Relaxed surfaces of OsRhPt3Ni2CoIr2 (P4mm)

Miller indices refer to the conventional cell with roughly a = 2.7 Å, c = 18.3 Å. A slab's termination, or an adsorbate's site, needn't be the most stable one. Unless it was free, the lattice is the bulk crystal's, which may come from another functional.

A (001) slab (1 Co, 2 Ir, 2 Ni, 1 Os, 3 Pt and 1 Rh atoms, net moment 2.9 μB), relaxed in r2SCAN with the first 5 atoms held:
10
Lattice="2.703 0 0 0 2.703 0 0 0 31.0804" pbc="T T F"
Ni 1.351 1.351 6.017
Ir 0 0 7.627
Ir 1.351 1.351 9.604
Os 0 0 11.508
Rh 1.351 1.351 13.351
Pt 0 0 15.391
Ni 1.351 1.351 17.167
Pt 0 0 18.96
Co 1.351 1.351 20.855
Pt 0 0 22.594

A (001) slab with N added as an adsorbate (5 Co, 10 Ir, 1 N, 10 Ni, 5 Os, 15 Pt and 5 Rh atoms, net moment 15.7 μB), relaxed in r2SCAN with the first 25 atoms held:
51
Lattice="2.703 5.406 0 -5.406 2.703 0 0 0 31.0804" pbc="T T F"
Pt 0 0 5.968
Pt -2.703 2.703 5.968
Pt 0 2.703 5.968
Pt -2.703 5.406 5.968
Pt 0 5.406 5.968
Co -1.351 1.351 7.709
Co -4.054 4.054 7.709
Co -1.351 4.054 7.709
Co 1.351 4.054 7.709
Co -1.351 6.757 7.709
Pt 0 0 9.6
Pt -2.703 2.703 9.6
Pt 0 2.703 9.6
Pt -2.703 5.406 9.6
Pt 0 5.406 9.6
Ni -1.351 1.351 11.413
Ni -4.054 4.054 11.413
Ni -1.351 4.054 11.413
Ni 1.351 4.054 11.413
Ni -1.351 6.757 11.413
Pt 0 0 13.184
Pt -2.703 2.703 13.184
Pt 0 2.703 13.184
Pt -2.703 5.406 13.184
Pt 0 5.406 13.184
Rh -1.351 1.351 15.239
Rh -4.054 4.052 15.227
Rh -1.349 4.055 15.227
Rh 1.349 4.054 15.227
Rh -1.352 6.76 15.227
Os -2.701 2.705 17.075
Os 0.002 2.701 17.075
Os -2.703 5.406 17.066
Os -0.002 5.408 17.075
Os 2.701 5.404 17.075
Ir -1.351 1.352 18.988
Ir 1.349 4.05 18.979
Ir -4.05 4.052 18.979
Ir -1.349 4.059 18.979
Ir -1.356 6.76 18.979
Ir -2.703 5.406 20.857
Ir 0.022 0.05 20.966
Ir -2.725 2.653 20.966
Ir -0.05 2.725 20.966
Ir 0.05 5.384 20.966
Ni -1.352 1.351 22.596
Ni 1.399 4.009 22.629
Ni -4.009 4.103 22.629
Ni -1.399 4.1 22.629
Ni -1.396 6.71 22.629
N -2.703 5.406 23.011

A (001) slab with O added as an adsorbate (5 Co, 10 Ir, 10 Ni, 1 O, 5 Os, 15 Pt and 5 Rh atoms, net moment 14.5 μB), relaxed in r2SCAN with the first 25 atoms held:
51
Lattice="2.703 5.406 0 -5.406 2.703 0 0 0 31.0804" pbc="T T F"
Pt 0 0 5.968
Pt -2.703 2.703 5.968
Pt 0 2.703 5.968
Pt -2.703 5.406 5.968
Pt 0 5.406 5.968
Co -1.351 1.351 7.709
Co -4.054 4.054 7.709
Co -1.351 4.054 7.709
Co 1.351 4.054 7.709
Co -1.351 6.757 7.709
Pt 0 0 9.6
Pt -2.703 2.703 9.6
Pt 0 2.703 9.6
Pt -2.703 5.406 9.6
Pt 0 5.406 9.6
Ni -1.351 1.351 11.413
Ni -4.054 4.054 11.413
Ni -1.351 4.054 11.413
Ni 1.351 4.054 11.413
Ni -1.351 6.757 11.413
Pt 0 0 13.184
Pt -2.703 2.703 13.184
Pt 0 2.703 13.184
Pt -2.703 5.406 13.184
Pt 0 5.406 13.184
Rh -1.352 1.351 15.238
Rh -4.054 4.052 15.227
Rh -1.349 4.055 15.227
Rh 1.348 4.053 15.227
Rh -1.353 6.76 15.227
Os -2.7 2.709 17.076
Os 0.006 2.699 17.076
Os -2.703 5.406 17.07
Os -0.006 5.41 17.076
Os 2.699 5.4 17.076
Ir -1.352 1.351 18.997
Ir -4.059 4.047 18.972
Ir -1.345 4.05 18.972
Ir 1.344 4.058 18.972
Ir -1.348 6.764 18.972
Ir -2.703 5.405 20.816
Ir -5.376 2.74 20.987
Ir -2.734 2.665 20.987
Ir -0.038 2.733 20.987
Ir 0.037 5.375 20.987
Ni -1.351 1.351 22.582
Ni 1.457 3.971 22.627
Ni -1.456 4.136 22.627
Ni -3.972 4.159 22.627
Ni -1.435 6.651 22.628
O -2.704 5.406 23.537
